Relaxed structures from a DFT study of S substituting for Ni at the Σ5 (310)[001] symmetric tilt grain boundary in CsCl-type NiAl

They can include metastable forms and reference structures, such as a clean host or a free molecule. Learned potentials proposed many of the starting structures, and made any amorphous part.

A slab (Al84Ni83S, net moment 0.3 μB), relaxed in r2SCAN with the first 24 atoms held:
168
Lattice="8.5913 0 0 0 9.056 0 0 0 38.56" pbc="T T F"
Al 1.433 8.987 15.665
Al 4.297 8.987 15.665
Al 7.16 8.987 15.665
Al 1.433 2.622 16.239
Al 4.297 2.622 16.239
Al 7.16 2.622 16.239
Ni 0.001 7.125 16.329
Ni 2.865 7.125 16.329
Ni 5.728 7.125 16.329
Ni 0.001 0.925 17.533
Ni 2.865 0.925 17.533
Ni 5.728 0.925 17.533
Al 1.433 5.325 17.505
Al 4.297 5.325 17.505
Al 7.16 5.325 17.505
Ni 0.001 7.131 18.692
Ni 2.865 7.131 18.692
Ni 5.728 7.131 18.692
Al 1.433 2.632 18.786
Al 4.297 2.632 18.786
Al 7.16 2.632 18.786
Al 1.433 8.985 19.389
Al 4.297 8.985 19.389
Al 7.16 8.985 19.389
S 2.865 8.997 4.655
Al 1.462 8.836 6.386
Al 4.27 8.835 6.386
Al 7.162 8.8 6.501
Ni 0.015 4.563 6.649
Ni 5.716 4.563 6.649
Ni 2.865 4.567 6.667
Al 7.161 2.707 7.238
Al 1.45 2.712 7.271
Al 4.282 2.712 7.271
Ni 0.03 7.153 7.412
Ni 5.703 7.153 7.412
Ni 2.866 7.117 7.476
Ni 0.042 0.859 8.065
Ni 5.689 0.859 8.065
Ni 2.866 0.829 8.213
Al 7.162 5.386 8.321
Al 1.428 5.368 8.351
Al 4.304 5.368 8.351
Ni 2.865 3.5 9.224
Ni 5.741 3.506 9.2
Ni 8.582 3.505 9.199
Al 1.432 8.078 9.164
Al 4.3 8.078 9.164
Al 7.162 8.086 9.162
Al 1.419 1.697 10.023
Al 4.313 1.698 10.023
Al 7.162 1.682 9.986
Ni 5.733 6.294 10.148
Ni 8.589 6.294 10.148
Ni 2.866 6.269 10.18
Al 1.425 4.434 10.988
Al 4.306 4.434 10.988
Al 7.162 4.439 10.981
Ni 2.866 8.968 10.97
Ni 5.737 8.962 10.988
Ni 8.586 8.961 10.989
Ni 2.866 2.604 11.847
Ni 5.739 2.593 11.839
Ni 8.584 2.593 11.839
Al 1.431 7.187 11.939
Al 4.3 7.187 11.939
Al 7.161 7.184 11.939
Al 1.433 0.807 12.773
Al 4.298 0.807 12.773
Al 7.161 0.803 12.777
Ni 0 5.359 12.791
Ni 2.865 5.355 12.789
Ni 5.731 5.358 12.791
Al 1.43 3.539 13.661
Al 4.301 3.539 13.661
Al 7.161 3.541 13.662
Ni 0.001 8.097 13.782
Ni 2.866 8.101 13.774
Ni 5.73 8.097 13.782
Ni 0.002 1.692 14.533
Ni 2.865 1.694 14.533
Ni 5.729 1.692 14.533
Al 1.434 6.259 14.603
Al 4.296 6.259 14.603
Al 7.161 6.258 14.605
Ni 0.002 4.486 15.505
Ni 2.865 4.485 15.498
Ni 5.728 4.486 15.505
Ni 0.002 4.507 19.498
Ni 2.865 4.508 19.497
Ni 5.729 4.508 19.498
Al 1.433 6.272 20.427
Al 4.297 6.272 20.427
Al 7.161 6.27 20.427
Ni -0.001 1.698 20.488
Ni 2.865 1.7 20.491
Ni 5.73 1.698 20.488
Al 1.433 3.563 21.343
Al 4.298 3.563 21.343
Al 7.161 3.564 21.344
Ni 0 8.09 21.276
Ni 2.866 8.092 21.283
Ni 5.731 8.089 21.276
Ni 0.002 5.372 22.235
Ni 2.866 5.37 22.23
Ni 5.73 5.372 22.235
Al 1.43 0.813 22.253
Al 4.301 0.813 22.253
Al 7.161 0.813 22.256
Ni 0 2.647 23.147
Ni 2.866 2.642 23.142
Ni 5.733 2.647 23.147
Al 1.435 7.178 23.132
Al 4.298 7.178 23.132
Al 7.162 7.178 23.133
Al 1.436 4.463 24.043
Al 4.296 4.463 24.043
Al 7.162 4.465 24.049
Ni 0 8.971 24.063
Ni 2.867 8.974 24.055
Ni 5.733 8.971 24.063
Al 1.43 1.741 24.938
Al 4.304 1.742 24.937
Al 7.163 1.746 24.946
Ni 0.01 6.263 24.963
Ni 2.867 6.256 24.965
Ni 5.723 6.262 24.963
Ni 2.867 3.543 25.833
Ni 0.013 3.563 25.846
Ni 5.721 3.563 25.846
Al 1.44 8.069 25.862
Al 4.295 8.068 25.862
Al 7.163 8.066 25.868
Ni 0.005 0.857 26.741
Ni 2.867 0.863 26.72
Ni 5.729 0.856 26.741
Al 1.458 5.34 26.81
Al 4.277 5.339 26.81
Al 7.163 5.354 26.788
Al 7.164 2.684 27.646
Al 1.443 2.678 27.668
Al 4.292 2.678 27.668
Ni 0.024 7.134 27.662
Ni 5.711 7.134 27.662
Ni 2.868 7.151 27.681
Al 1.445 8.996 28.514
Al 4.291 8.996 28.514
Al 7.163 8.966 28.514
Ni 0.015 4.48 28.647
Ni 5.721 4.48 28.647
Ni 2.869 4.441 28.799
Ni 2.867 1.746 29.435
Ni 5.756 1.723 29.381
Ni 8.572 1.723 29.381
Al 7.163 6.303 29.549
Al 1.453 6.291 29.599
Al 4.283 6.291 29.599
Ni 0.031 8.121 30.217
Ni 5.705 8.121 30.217
Ni 2.868 8.198 30.276
Al 7.164 3.567 30.381
Al 1.396 3.456 30.466
Al 4.34 3.455 30.466
Al 7.164 0.616 31.291
Al 1.409 0.789 31.261
Al 4.327 0.789 31.261
Ni 5.891 2.446 31.983
Ni 8.436 2.446 31.983

A slab (Al84Ni83S, net moment 1.9 μB), relaxed in r2SCAN with the first 24 atoms held:
168
Lattice="8.5913 0 0 0 9.056 0 0 0 38.56" pbc="T T F"
Al 1.433 8.987 15.665
Al 4.297 8.987 15.665
Al 7.16 8.987 15.665
Al 1.433 2.622 16.239
Al 4.297 2.622 16.239
Al 7.16 2.622 16.239
Ni 0.001 7.125 16.329
Ni 2.865 7.125 16.329
Ni 5.728 7.125 16.329
Ni 0.001 0.925 17.533
Ni 2.865 0.925 17.533
Ni 5.728 0.925 17.533
Al 1.433 5.325 17.505
Al 4.297 5.325 17.505
Al 7.16 5.325 17.505
Ni 0.001 7.131 18.692
Ni 2.865 7.131 18.692
Ni 5.728 7.131 18.692
Al 1.433 2.632 18.786
Al 4.297 2.632 18.786
Al 7.16 2.632 18.786
Al 1.433 8.985 19.389
Al 4.297 8.985 19.389
Al 7.16 8.985 19.389
S 1.441 6.137 5.907
Al 1.246 8.61 6.526
Al 7.176 8.69 6.529
Al 4.358 8.854 6.518
Ni 0.095 4.544 6.617
Ni 2.824 4.56 6.647
Ni 5.723 4.562 6.665
Al 1.444 2.675 7.293
Al 4.298 2.676 7.261
Al 7.158 2.726 7.264
Ni 2.916 7.122 7.385
Ni 5.662 7.13 7.468
Ni 2.778 0.764 8.019
Ni 8.58 0.847 8.145
Ni 5.79 0.871 8.154
Al 7.2 5.425 8.283
Al 4.293 5.342 8.355
Al 1.412 5.399 8.392
Ni 0.005 3.537 9.19
Ni 2.857 3.515 9.193
Ni 5.737 3.503 9.209
Al 1.425 8.065 9.207
Al 4.283 8.087 9.194
Al 7.183 8.052 9.168
Al 1.44 1.681 10.005
Al 4.283 1.681 9.985
Al 7.17 1.699 10.026
Ni 5.74 6.274 10.136
Ni 0.001 6.257 10.179
Ni 2.855 6.287 10.158
Al 1.441 4.419 11
Al 4.299 4.431 10.983
Al 7.153 4.429 10.983
Ni 2.867 8.956 11.017
Ni 5.732 8.963 10.992
Ni 8.583 8.957 10.998
Ni 0.004 2.595 11.834
Ni 2.873 2.586 11.828
Ni 5.721 2.594 11.844
Al 4.304 7.176 11.936
Al 7.155 7.18 11.943
Al 1.432 7.183 11.953
Al 1.43 0.806 12.779
Al 4.298 0.804 12.779
Al 7.162 0.805 12.78
Ni 0 5.349 12.783
Ni 2.869 5.352 12.788
Ni 5.728 5.352 12.796
Al 1.437 3.533 13.66
Al 4.295 3.536 13.661
Al 7.16 3.535 13.658
Ni 2.868 8.095 13.782
Ni 5.729 8.097 13.779
Ni 8.59 8.099 13.784
Ni 0.002 1.694 14.538
Ni 2.866 1.691 14.537
Ni 5.728 1.691 14.534
Al 1.433 6.256 14.604
Al 4.296 6.256 14.604
Al 7.161 6.256 14.604
Ni 0.002 4.483 15.493
Ni 2.865 4.485 15.505
Ni 5.728 4.483 15.502
Ni 0.001 4.507 19.497
Ni 2.866 4.506 19.499
Ni 5.729 4.507 19.5
Al 1.433 6.27 20.427
Al 4.297 6.27 20.427
Al 7.161 6.271 20.427
Ni 0.001 1.698 20.488
Ni 2.865 1.699 20.487
Ni 5.729 1.699 20.488
Al 1.433 3.563 21.345
Al 4.298 3.563 21.346
Al 7.161 3.563 21.345
Ni 0.002 8.09 21.275
Ni 2.865 8.091 21.275
Ni 5.729 8.091 21.274
Ni 0.002 5.371 22.235
Ni 2.866 5.371 22.235
Ni 5.73 5.371 22.235
Al 1.433 0.814 22.254
Al 4.298 0.814 22.254
Al 7.161 0.814 22.254
Ni 0.003 2.644 23.149
Ni 2.866 2.644 23.148
Ni 5.73 2.644 23.149
Al 1.434 7.18 23.13
Al 4.298 7.18 23.13
Al 7.162 7.18 23.13
Al 1.434 4.463 24.048
Al 4.298 4.463 24.048
Al 7.162 4.463 24.048
Ni 0.003 8.975 24.059
Ni 2.866 8.975 24.058
Ni 5.73 8.974 24.059
Al 1.435 1.743 24.945
Al 4.299 1.743 24.945
Al 7.162 1.742 24.945
Ni 0.003 6.265 24.962
Ni 2.867 6.265 24.961
Ni 5.73 6.265 24.96
Ni 0.003 3.556 25.85
Ni 2.867 3.556 25.851
Ni 5.731 3.556 25.85
Al 1.435 8.072 25.861
Al 4.299 8.072 25.861
Al 7.163 8.072 25.861
Ni 0.003 0.859 26.746
Ni 2.867 0.859 26.746
Ni 5.731 0.858 26.746
Al 1.435 5.347 26.795
Al 4.299 5.347 26.795
Al 7.163 5.347 26.795
Al 1.436 2.676 27.666
Al 4.3 2.676 27.666
Al 7.163 2.676 27.666
Ni 0.004 7.142 27.66
Ni 2.868 7.143 27.66
Ni 5.731 7.143 27.66
Al 1.436 8.982 28.519
Al 4.3 8.982 28.519
Al 7.163 8.982 28.519
Ni 0.004 4.466 28.675
Ni 2.868 4.466 28.675
Ni 5.732 4.466 28.675
Ni 0.004 1.723 29.398
Ni 2.868 1.723 29.398
Ni 5.731 1.723 29.398
Al 1.436 6.288 29.568
Al 4.3 6.288 29.568
Al 7.163 6.288 29.568
Ni 0.004 8.128 30.229
Ni 2.868 8.128 30.229
Ni 5.731 8.128 30.229
Al 1.436 3.506 30.441
Al 4.3 3.506 30.441
Al 7.163 3.506 30.441
Al 1.436 0.706 31.291
Al 4.3 0.706 31.291
Al 7.164 0.706 31.291
Ni 0.004 2.456 32.028
Ni 2.868 2.456 32.028
Ni 5.732 2.456 32.028
